Relaxed structures from a DFT study of C at the coincidence interface of Rh(111) with N-terminated WC-type TaN(0001)

They can include metastable forms and reference structures, such as a clean host or a free molecule. Learned potentials proposed many of the starting structures, and made any amorphous part.

A periodic cell (CN52Rh95Ta39), relaxed in r2SCAN with the first 42 atoms held:
187
Lattice="10.7495 0 0 -5.3747 9.3093 0 -5.3747 3.1031 22.7178" pbc="T T T"
Ta 5.364 3.093 19.242
Ta -2.479 3.802 19.221
Ta 3.282 5.258 19.212
Ta -4.564 5.951 19.209
Ta -1.654 6.655 19.212
Ta 1.223 7.398 19.221
Ta -6.622 8.13 19.209
Ta -3.706 8.823 19.209
Ta -0.821 9.541 19.242
Ta -8.687 10.27 19.242
Ta -5.771 10.991 19.212
Ta -2.888 11.704 19.221
Ta 0.41 4.532 19.253
N -2.947 5.473 20.343
N 2.905 6.968 20.343
N -4.964 7.635 20.312
N -4.101 10.463 20.343
N -0.821 3.292 20.441
N 2.099 4.085 20.441
N -5.826 4.811 20.35
N -0.047 6.218 20.441
N -2.087 8.3 20.35
N 0.832 9.041 20.45
N -6.979 9.793 20.35
N -1.27 11.221 20.45
N -9.081 11.952 20.45
Rh 0.444 7.637 22.11
Rh -7.671 12.317 22.11
Rh -2.291 12.259 22.11
Rh 1.814 5.198 22.228
Rh -6.22 5.251 22.236
Rh -3.533 5.37 22.234
Rh -0.868 5.414 22.228
Rh -7.641 7.527 22.234
Rh -2.272 7.739 22.236
Rh -9.038 9.901 22.182
Rh -6.401 9.914 22.236
Rh -3.719 10.006 22.234
Rh -0.965 10.03 22.182
Rh -10.265 12.283 22.182
Rh -5.089 12.293 22.228
Rh -4.964 7.635 22.28
Rh 0.43 1.422 1.689
Rh 3.104 1.439 1.675
Rh 5.769 1.422 1.692
Rh 8.476 1.41 1.683
Rh -0.935 3.74 1.702
Rh 7.115 3.727 1.67
Rh 1.744 3.769 1.702
Rh 4.426 3.776 1.684
Rh -2.311 6.053 1.689
Rh 0.377 6.079 1.702
Rh 3.063 6.108 1.689
Rh 5.752 6.068 1.654
Rh -3.62 8.398 1.656
Rh -0.973 8.398 1.687
Rh 1.711 8.413 1.676
Rh 4.42 8.425 1.653
Rh -4.994 7.629 3.849
Rh -0.964 0.639 3.861
Rh 1.727 0.64 3.87
Rh 7.1 0.645 3.862
Rh 4.415 0.654 3.873
Rh -2.309 2.967 3.871
Rh 0.385 2.965 3.885
Rh 3.073 2.97 3.87
Rh 5.762 2.972 3.857
Rh -3.655 5.301 3.864
Rh -0.967 5.297 3.878
Rh 1.732 5.303 3.88
Rh 4.42 5.299 3.865
Rh -2.312 7.632 3.867
Rh 0.389 7.631 3.882
Rh 3.077 7.631 3.865
Rh -3.659 6.842 6.046
Rh -0.959 6.852 6.041
Rh 4.395 6.853 6.048
Rh -0.972 2.199 6.065
Rh 1.725 2.192 6.074
Rh 4.402 2.189 6.076
Rh 7.082 2.195 6.077
Rh -2.322 4.517 6.064
Rh 0.372 4.523 6.06
Rh 3.058 4.517 6.064
Rh 5.73 4.521 6.064
Rh 1.718 6.852 6.077
Rh -4.995 9.178 6.05
Rh -2.304 9.168 6.067
Rh 0.379 9.172 6.073
Rh 3.06 9.188 6.064
Rh 0.319 1.41 8.244
Rh 5.729 1.407 8.232
Rh 7.051 3.769 8.235
Rh -2.303 6.116 8.213
Rh 5.723 6.078 8.235
Rh -3.669 8.402 8.236
Rh 4.384 8.384 8.232
Rh 3.038 1.409 8.277
Rh 8.384 1.431 8.273
Rh 1.69 3.706 8.26
Rh 4.37 3.748 8.266
Rh -1.03 3.769 8.261
Rh 3.075 6.032 8.256
Rh 0.397 6.077 8.255
Rh -0.95 8.417 8.27
Rh 1.727 8.39 8.282
Rh 0.188 2.964 10.436
Rh 5.669 2.959 10.399
Rh 1.746 5.182 10.394
Rh -3.635 5.415 10.404
Rh -0.956 5.397 10.385
Rh 3.121 7.489 10.406
Rh -5.029 7.643 10.377
Rh -2.31 7.702 10.418
Rh -6.446 9.915 10.399
Rh -3.768 9.951 10.431
Rh 2.927 2.894 10.543
Rh 1.675 9.907 10.48
Rh -1.005 9.977 10.48
Rh -2.417 3.039 10.552
Rh 0.48 7.553 10.561
C 5.461 4.715 11.095
N 4.15 1.926 12.184
N 7.103 2.615 12.217
N -0.787 3.28 12.236
N 2.17 4.098 12.189
N -0.035 6.241 12.209
N 0.846 9.052 12.199
N 4.926 4.883 12.255
N -2.947 5.489 12.324
N 2.945 6.927 12.295
N -4.952 7.602 12.345
N -2.081 8.319 12.291
N -6.953 9.788 12.307
N -4.095 10.463 12.314
Ta 2.516 2.405 13.422
Ta 5.401 3.084 13.431
Ta -2.457 3.812 13.431
Ta 0.443 4.543 13.383
Ta -1.636 6.664 13.437
Ta 1.248 7.397 13.422
Ta -6.609 8.13 13.433
Ta -3.689 8.823 13.448
Ta -0.807 9.552 13.408
Ta 2.083 10.265 13.414
Ta -5.746 10.994 13.45
Ta 3.293 5.261 13.469
Ta -4.518 5.979 13.52
N -3.711 2.614 14.908
N -0.805 3.344 14.915
N 2.069 4.064 14.909
N 4.967 4.761 14.923
N -2.876 5.476 14.945
N 0.008 6.199 14.911
N 2.883 6.934 14.93
N -4.946 7.643 14.949
N -2.047 8.355 14.927
N 0.83 9.072 14.905
N -7.023 9.793 14.929
N -4.102 10.513 14.932
N -1.217 11.222 14.896
Ta 2.493 2.391 16.326
Ta 5.382 3.099 16.329
Ta -2.47 3.811 16.331
Ta 0.42 4.534 16.325
Ta 3.307 5.252 16.329
Ta -4.543 5.958 16.34
Ta -1.642 6.676 16.328
Ta 1.241 7.401 16.325
Ta -6.613 8.121 16.328
Ta -3.705 8.835 16.33
Ta -0.817 9.547 16.326
Ta 2.072 10.262 16.328
Ta -5.774 10.983 16.328
N -0.812 3.34 17.741
N 2.066 4.064 17.74
N 4.956 4.762 17.732
N -2.89 5.467 17.725
N -0.001 6.195 17.741
N 2.882 6.933 17.722
N -4.958 7.639 17.718
N -2.052 8.35 17.729
N -7.028 9.793 17.728
N -4.11 10.51 17.723
N -3.717 2.615 17.752
N 0.823 9.071 17.75
N -1.231 11.221 17.751

A periodic cell (CN52Rh96Ta39), relaxed in r2SCAN with the first 42 atoms held:
188
Lattice="10.7495 0 0 -5.3747 9.3093 0 -5.3747 3.1031 22.7178" pbc="T T T"
Ta 5.364 3.093 19.242
Ta -2.479 3.802 19.221
Ta 3.282 5.258 19.212
Ta -4.564 5.951 19.209
Ta -1.654 6.655 19.212
Ta 1.223 7.398 19.221
Ta -6.622 8.13 19.209
Ta -3.706 8.823 19.209
Ta -0.821 9.541 19.242
Ta -8.687 10.27 19.242
Ta -5.771 10.991 19.212
Ta -2.888 11.704 19.221
Ta 0.41 4.532 19.253
N -2.947 5.473 20.343
N 2.905 6.968 20.343
N -4.964 7.635 20.312
N -4.101 10.463 20.343
N -0.821 3.292 20.441
N 2.099 4.085 20.441
N -5.826 4.811 20.35
N -0.047 6.218 20.441
N -2.087 8.3 20.35
N 0.832 9.041 20.45
N -6.979 9.793 20.35
N -1.27 11.221 20.45
N -9.081 11.952 20.45
Rh 0.444 7.637 22.11
Rh -7.671 12.317 22.11
Rh -2.291 12.259 22.11
Rh 1.814 5.198 22.228
Rh -6.22 5.251 22.236
Rh -3.533 5.37 22.234
Rh -0.868 5.414 22.228
Rh -7.641 7.527 22.234
Rh -2.272 7.739 22.236
Rh -9.038 9.901 22.182
Rh -6.401 9.914 22.236
Rh -3.719 10.006 22.234
Rh -0.965 10.03 22.182
Rh -10.265 12.283 22.182
Rh -5.089 12.293 22.228
Rh -4.964 7.635 22.28
Rh 5.777 6.071 1.648
Rh -3.595 8.401 1.649
Rh 4.448 8.427 1.644
Rh 0.453 1.425 1.68
Rh 3.124 1.441 1.666
Rh 5.788 1.428 1.683
Rh 8.499 1.413 1.672
Rh -0.915 3.741 1.695
Rh 7.135 3.73 1.665
Rh 1.771 3.774 1.69
Rh 4.448 3.781 1.671
Rh -2.29 6.052 1.685
Rh 0.396 6.076 1.697
Rh 3.088 6.109 1.677
Rh -0.95 8.397 1.68
Rh 1.734 8.419 1.663
Rh -0.923 0.642 3.836
Rh 7.13 0.647 3.839
Rh 5.79 2.983 3.841
Rh 4.459 5.305 3.85
Rh -4.952 7.632 3.841
Rh 3.113 7.623 3.829
Rh 1.768 0.644 3.858
Rh 4.451 0.655 3.855
Rh -2.274 2.978 3.851
Rh 0.429 2.975 3.857
Rh 3.113 2.975 3.862
Rh -3.616 5.311 3.86
Rh -0.931 5.309 3.875
Rh 1.768 5.308 3.872
Rh -2.269 7.641 3.859
Rh 0.418 7.642 3.864
Rh -0.9 2.213 6.003
Rh 1.78 2.206 6.05
Rh 7.107 2.22 6.015
Rh 0.424 4.533 6.045
Rh 3.11 4.529 6.048
Rh -3.61 6.852 6.039
Rh 1.764 6.863 6.047
Rh 4.445 6.859 6.028
Rh -4.944 9.189 6.039
Rh 3.111 9.153 5.99
Rh 4.451 2.206 6.067
Rh -2.272 4.52 6.06
Rh 5.784 4.528 6.051
Rh -0.918 6.859 6.051
Rh -2.251 9.182 6.06
Rh 0.432 9.194 6.078
Rh 8.479 1.438 8.022
Rh 0.415 1.426 8.215
Rh 5.785 1.441 8.246
Rh 1.772 3.72 8.232
Rh -0.93 3.801 8.234
Rh -2.25 6.127 8.228
Rh 0.47 6.102 8.232
Rh 3.145 6.052 8.223
Rh 5.808 6.086 8.217
Rh -3.605 8.418 8.224
Rh 4.458 8.396 8.213
Rh 3.106 1.418 8.26
Rh 4.467 3.728 8.267
Rh 7.139 3.786 8.283
Rh -0.884 8.434 8.266
Rh 1.788 8.389 8.259
C -2.291 1.637 9.856
Rh 0.349 3.001 10.373
Rh 1.838 5.197 10.399
Rh 4.518 5.259 10.41
Rh -3.585 5.448 10.417
Rh -0.828 5.45 10.384
Rh 3.155 7.518 10.417
Rh -4.946 7.622 10.372
Rh -2.23 7.726 10.412
Rh -3.677 9.975 10.417
Rh 3.038 2.924 10.536
Rh 5.835 2.989 10.517
Rh 0.535 7.567 10.537
Rh 1.65 9.892 10.528
Rh -0.963 10.012 10.478
Rh -6.279 9.876 10.556
Rh -2.249 3.312 10.676
N 4.111 1.912 12.206
N 2.106 4.1 12.224
N -0.059 6.226 12.223
N 0.805 9.038 12.239
N 6.995 2.632 12.252
N -0.827 3.3 12.258
N 4.925 4.83 12.306
N -2.95 5.473 12.314
N 2.908 6.977 12.321
N -4.974 7.632 12.347
N -2.108 8.299 12.303
N -4.105 10.454 12.312
N -7.006 9.777 12.37
Ta 2.477 2.403 13.43
Ta 5.347 3.105 13.43
Ta 0.407 4.535 13.409
Ta 3.274 5.262 13.446
Ta -1.659 6.651 13.446
Ta 1.217 7.399 13.443
Ta -0.838 9.543 13.42
Ta -2.492 3.799 13.469
Ta -4.565 5.947 13.458
Ta -6.627 8.127 13.479
Ta -3.715 8.825 13.454
Ta 2.048 10.272 13.454
Ta -5.778 10.996 13.465
N -3.735 2.616 14.929
N -0.826 3.338 14.932
N 2.054 4.064 14.919
N 4.947 4.764 14.935
N -2.904 5.467 14.942
N -0.013 6.195 14.919
N 2.868 6.932 14.943
N -4.969 7.635 14.949
N -2.066 8.352 14.931
N 0.808 9.072 14.919
N -4.127 10.51 14.937
N -1.247 11.221 14.91
N -7.043 9.795 14.955
Ta 2.478 2.389 16.33
Ta 5.365 3.098 16.337
Ta -2.487 3.81 16.342
Ta 0.407 4.533 16.334
Ta 3.292 5.252 16.332
Ta -4.558 5.958 16.334
Ta -1.66 6.673 16.331
Ta 1.225 7.399 16.334
Ta -6.627 8.119 16.34
Ta -3.721 8.83 16.332
Ta -0.834 9.547 16.333
Ta 2.055 10.262 16.344
Ta -5.789 10.981 16.339
N -0.821 3.34 17.747
N 2.057 4.064 17.743
N 4.947 4.764 17.732
N -2.903 5.468 17.727
N -0.011 6.194 17.744
N 2.871 6.93 17.726
N -4.965 7.635 17.719
N -2.063 8.348 17.731
N -7.037 9.794 17.736
N -4.119 10.507 17.725
N -3.728 2.616 17.758
N 0.812 9.07 17.756
N -1.241 11.22 17.754

A periodic cell (CN52Rh95Ta39), relaxed in r2SCAN with the first 42 atoms held:
187
Lattice="10.7495 0 0 -5.3747 9.3093 0 -5.3747 3.1031 22.7178" pbc="T T T"
Ta 5.364 3.093 19.242
Ta -2.479 3.802 19.221
Ta 3.282 5.258 19.212
Ta -4.564 5.951 19.209
Ta -1.654 6.655 19.212
Ta 1.223 7.398 19.221
Ta -6.622 8.13 19.209
Ta -3.706 8.823 19.209
Ta -0.821 9.541 19.242
Ta -8.687 10.27 19.242
Ta -5.771 10.991 19.212
Ta -2.888 11.704 19.221
Ta 0.41 4.532 19.253
N -2.947 5.473 20.343
N 2.905 6.968 20.343
N -4.964 7.635 20.312
N -4.101 10.463 20.343
N -0.821 3.292 20.441
N 2.099 4.085 20.441
N -5.826 4.811 20.35
N -0.047 6.218 20.441
N -2.087 8.3 20.35
N 0.832 9.041 20.45
N -6.979 9.793 20.35
N -1.27 11.221 20.45
N -9.081 11.952 20.45
Rh 0.444 7.637 22.11
Rh -7.671 12.317 22.11
Rh -2.291 12.259 22.11
Rh 1.814 5.198 22.228
Rh -6.22 5.251 22.236
Rh -3.533 5.37 22.234
Rh -0.868 5.414 22.228
Rh -7.641 7.527 22.234
Rh -2.272 7.739 22.236
Rh -9.038 9.901 22.182
Rh -6.401 9.914 22.236
Rh -3.719 10.006 22.234
Rh -0.965 10.03 22.182
Rh -10.265 12.283 22.182
Rh -5.089 12.293 22.228
Rh -4.964 7.635 22.28
Rh 0.435 1.448 1.689
Rh 5.776 1.449 1.691
Rh 8.482 1.434 1.684
Rh 3.11 1.465 1.676
Rh -0.931 3.763 1.7
Rh 1.752 3.794 1.701
Rh 4.435 3.801 1.683
Rh 7.119 3.752 1.671
Rh -2.308 6.077 1.69
Rh 0.382 6.099 1.7
Rh 3.071 6.132 1.688
Rh 5.761 6.096 1.658
Rh -3.617 8.428 1.665
Rh -0.967 8.422 1.685
Rh 1.721 8.439 1.671
Rh 4.43 8.448 1.655
Rh -0.96 0.684 3.861
Rh 1.738 0.689 3.87
Rh 4.426 0.697 3.867
Rh 7.105 0.687 3.863
Rh -2.303 3.01 3.867
Rh 0.395 3.011 3.877
Rh 3.091 3.016 3.871
Rh 5.771 3.013 3.865
Rh -3.646 5.341 3.873
Rh -0.959 5.345 3.874
Rh 1.745 5.348 3.881
Rh 4.431 5.339 3.866
Rh -4.989 7.669 3.871
Rh -2.295 7.68 3.867
Rh 0.393 7.678 3.869
Rh 3.08 7.674 3.867
Rh 0.387 4.582 6.038
Rh -3.656 6.909 6.049
Rh -0.972 6.904 6.049
Rh 4.411 6.914 6.048
Rh -4.982 9.243 6.047
Rh -0.95 2.254 6.055
Rh 1.734 2.255 6.058
Rh 4.415 2.256 6.088
Rh 7.1 2.259 6.086
Rh -2.313 4.585 6.059
Rh 3.064 4.586 6.078
Rh 5.747 4.577 6.073
Rh 1.726 6.912 6.063
Rh -2.291 9.238 6.067
Rh 0.387 9.242 6.081
Rh 3.07 9.248 6.064
Rh 0.351 1.473 8.24
Rh -1.058 3.805 8.226
Rh 5.754 6.143 8.247
Rh -2.328 6.206 8.24
Rh 0.412 6.243 8.242
Rh -3.653 8.492 8.229
Rh 4.413 8.464 8.232
Rh 3.048 1.502 8.281
Rh 5.751 1.497 8.261
Rh 8.426 1.498 8.275
Rh 1.768 3.814 8.304
Rh 4.403 3.804 8.295
Rh 7.073 3.838 8.281
Rh 3.104 6.137 8.268
Rh -0.938 8.505 8.27
Rh 1.766 8.483 8.274
C 0.322 4.628 9.363
Rh -3.613 5.451 10.443
Rh 3.106 7.613 10.421
Rh -4.991 7.707 10.38
Rh -2.303 7.816 10.389
Rh -6.402 9.994 10.42
Rh -3.741 10.06 10.408
Rh 5.75 3.053 10.474
Rh 4.455 5.33 10.452
Rh -0.929 5.561 10.549
Rh 0.47 7.788 10.528
Rh 1.725 10.025 10.467
Rh -1.002 10.093 10.501
Rh -2.389 3.09 10.561
Rh 0.282 3.099 10.59
Rh 2.967 3.064 10.6
N 4.15 1.875 12.223
N 7.063 2.598 12.196
N 2.123 3.972 12.236
N -0.01 6.17 12.248
N 0.838 9.018 12.199
N -0.823 3.245 12.267
N 4.969 4.782 12.285
N -2.904 5.455 12.301
N 2.916 6.906 12.264
N -4.947 7.615 12.34
N -2.092 8.268 12.312
N -6.965 9.755 12.304
N -4.093 10.424 12.326
Ta 2.511 2.352 13.445
Ta 5.391 3.068 13.422
Ta -2.471 3.773 13.445
Ta 0.437 4.491 13.398
Ta 3.299 5.211 13.404
Ta -4.544 5.922 13.446
Ta -1.626 6.623 13.449
Ta 1.245 7.365 13.411
Ta -6.62 8.088 13.435
Ta -0.805 9.505 13.416
Ta 2.077 10.237 13.416
Ta -3.693 8.79 13.46
Ta -5.763 10.951 13.465
N -3.713 2.592 14.907
N -0.811 3.313 14.926
N 2.076 4.035 14.916
N 4.968 4.741 14.919
N -2.885 5.444 14.932
N 0.01 6.17 14.919
N 2.887 6.901 14.915
N -4.957 7.61 14.937
N -2.047 8.325 14.931
N 0.829 9.047 14.904
N -7.03 9.767 14.928
N -4.109 10.482 14.943
N -1.217 11.195 14.914
Ta 2.493 2.37 16.333
Ta 5.381 3.081 16.33
Ta -2.473 3.792 16.333
Ta 0.42 4.513 16.33
Ta 3.308 5.233 16.318
Ta -4.545 5.94 16.327
Ta -1.646 6.655 16.33
Ta 1.241 7.38 16.322
Ta -6.616 8.098 16.323
Ta -3.709 8.81 16.331
Ta -0.817 9.528 16.33
Ta 2.069 10.243 16.329
Ta -5.777 10.962 16.335
N -0.814 3.328 17.744
N 2.067 4.055 17.741
N 4.955 4.753 17.727
N -2.895 5.456 17.724
N -0.001 6.184 17.741
N 2.881 6.919 17.718
N -4.96 7.623 17.715
N -2.054 8.337 17.73
N -7.03 9.78 17.729
N -4.112 10.495 17.726
N -3.719 2.604 17.753
N 0.823 9.059 17.75
N -1.23 11.209 17.753

A periodic cell (CN52Rh95Ta39), relaxed in r2SCAN with the first 42 atoms held:
187
Lattice="10.7495 0 0 -5.3747 9.3093 0 -5.3747 3.1031 22.7178" pbc="T T T"
Ta 5.364 3.093 19.242
Ta -2.479 3.802 19.221
Ta 3.282 5.258 19.212
Ta -4.564 5.951 19.209
Ta -1.654 6.655 19.212
Ta 1.223 7.398 19.221
Ta -6.622 8.13 19.209
Ta -3.706 8.823 19.209
Ta -0.821 9.541 19.242
Ta -8.687 10.27 19.242
Ta -5.771 10.991 19.212
Ta -2.888 11.704 19.221
Ta 0.41 4.532 19.253
N -2.947 5.473 20.343
N 2.905 6.968 20.343
N -4.964 7.635 20.312
N -4.101 10.463 20.343
N -0.821 3.292 20.441
N 2.099 4.085 20.441
N -5.826 4.811 20.35
N -0.047 6.218 20.441
N -2.087 8.3 20.35
N 0.832 9.041 20.45
N -6.979 9.793 20.35
N -1.27 11.221 20.45
N -9.081 11.952 20.45
Rh 0.444 7.637 22.11
Rh -7.671 12.317 22.11
Rh -2.291 12.259 22.11
Rh 1.814 5.198 22.228
Rh -6.22 5.251 22.236
Rh -3.533 5.37 22.234
Rh -0.868 5.414 22.228
Rh -7.641 7.527 22.234
Rh -2.272 7.739 22.236
Rh -9.038 9.901 22.182
Rh -6.401 9.914 22.236
Rh -3.719 10.006 22.234
Rh -0.965 10.03 22.182
Rh -10.265 12.283 22.182
Rh -5.089 12.293 22.228
Rh -4.964 7.635 22.28
Rh 8.483 1.442 1.684
Rh 0.435 1.454 1.689
Rh 3.108 1.474 1.674
Rh 5.775 1.455 1.691
Rh -0.931 3.768 1.703
Rh 1.752 3.8 1.703
Rh 4.435 3.807 1.682
Rh 7.121 3.757 1.673
Rh -2.308 6.083 1.692
Rh 0.382 6.104 1.701
Rh 3.072 6.139 1.688
Rh 5.761 6.102 1.659
Rh -3.616 8.434 1.665
Rh -0.968 8.428 1.682
Rh 1.721 8.445 1.669
Rh 4.43 8.456 1.655
Rh -0.956 0.699 3.862
Rh 1.738 0.706 3.878
Rh 4.428 0.71 3.864
Rh 7.108 0.701 3.858
Rh -2.301 3.024 3.876
Rh 0.392 3.025 3.882
Rh 3.092 3.029 3.876
Rh 5.775 3.026 3.866
Rh -3.643 5.354 3.875
Rh -0.959 5.353 3.879
Rh 1.741 5.354 3.882
Rh 4.435 5.351 3.863
Rh -4.984 7.68 3.862
Rh -2.298 7.689 3.862
Rh 0.39 7.689 3.865
Rh 3.085 7.685 3.86
Rh -0.964 6.928 6.045
Rh 1.724 6.925 6.033
Rh 4.416 6.939 6.043
Rh -4.976 9.263 6.046
Rh -0.956 2.275 6.064
Rh 1.74 2.274 6.063
Rh 4.419 2.268 6.085
Rh 7.101 2.269 6.09
Rh -2.306 4.589 6.077
Rh 0.39 4.597 6.073
Rh 3.067 4.595 6.068
Rh 5.752 4.591 6.076
Rh -3.65 6.917 6.054
Rh -2.295 9.251 6.055
Rh 0.381 9.25 6.072
Rh 3.084 9.257 6.054
Rh 0.35 1.526 8.249
Rh 3.132 6.088 8.247
Rh -2.294 6.203 8.25
Rh 5.76 6.155 8.245
Rh -3.649 8.504 8.228
Rh 4.447 8.502 8.228
Rh 1.747 8.568 8.226
Rh 3.046 1.52 8.277
Rh 5.744 1.519 8.274
Rh 8.432 1.53 8.28
Rh 1.704 3.808 8.298
Rh 4.395 3.791 8.302
Rh 7.089 3.85 8.276
Rh -0.996 3.857 8.277
Rh 0.355 6.13 8.257
Rh -0.971 8.536 8.257
C 1.746 6.954 9.362
Rh -3.603 5.471 10.447
Rh -4.971 7.721 10.375
Rh -2.29 7.829 10.395
Rh -6.384 10.042 10.432
Rh -3.732 10.086 10.408
Rh 0.265 3.122 10.456
Rh 5.787 3.069 10.489
Rh -2.323 3.153 10.542
Rh 4.499 5.319 10.458
Rh -0.954 5.508 10.471
Rh 3.165 7.647 10.52
Rh 1.714 10.085 10.504
Rh -1.028 10.159 10.506
Rh 2.879 3.14 10.55
Rh 0.437 7.749 10.59
N 4.149 1.858 12.246
N 7.042 2.59 12.19
N -0.815 3.248 12.221
N 2.119 3.982 12.232
N -0.026 6.169 12.203
N 0.826 9.031 12.218
N 4.959 4.776 12.299
N -2.932 5.447 12.311
N 2.929 6.887 12.316
N -4.959 7.611 12.345
N -2.097 8.27 12.315
N -6.985 9.747 12.299
N -4.091 10.415 12.325
Ta 2.505 2.35 13.436
Ta 5.389 3.061 13.427
Ta -2.469 3.764 13.432
Ta 0.43 4.489 13.374
Ta 3.296 5.2 13.421
Ta -1.635 6.612 13.436
Ta 1.24 7.358 13.423
Ta -0.812 9.498 13.424
Ta 2.075 10.229 13.424
Ta -5.763 10.95 13.441
Ta -4.552 5.918 13.455
Ta -6.623 8.088 13.457
Ta -3.703 8.782 13.464
N -3.715 2.589 14.905
N -0.814 3.309 14.909
N 2.069 4.031 14.915
N 4.965 4.736 14.928
N -2.887 5.439 14.931
N 0.005 6.166 14.906
N 2.88 6.898 14.932
N -4.96 7.609 14.943
N -2.053 8.319 14.932
N 0.827 9.041 14.911
N -7.033 9.766 14.93
N -4.117 10.479 14.938
N -1.222 11.192 14.918
Ta 2.488 2.368 16.331
Ta 5.378 3.078 16.332
Ta -2.475 3.79 16.328
Ta 0.417 4.51 16.322
Ta 3.304 5.229 16.324
Ta -4.547 5.937 16.33
Ta -1.648 6.651 16.326
Ta 1.237 7.377 16.326
Ta -6.619 8.097 16.331
Ta -3.712 8.808 16.332
Ta -0.822 9.525 16.332
Ta 2.067 10.242 16.331
Ta -5.78 10.96 16.328
N -0.815 3.326 17.74
N 2.063 4.052 17.739
N 4.954 4.751 17.729
N -2.895 5.453 17.722
N -0.004 6.18 17.74
N 2.878 6.917 17.722
N -4.961 7.621 17.717
N -2.056 8.334 17.73
N -7.031 9.78 17.729
N -4.115 10.494 17.724
N -3.719 2.603 17.753
N 0.821 9.057 17.752
N -1.233 11.207 17.753
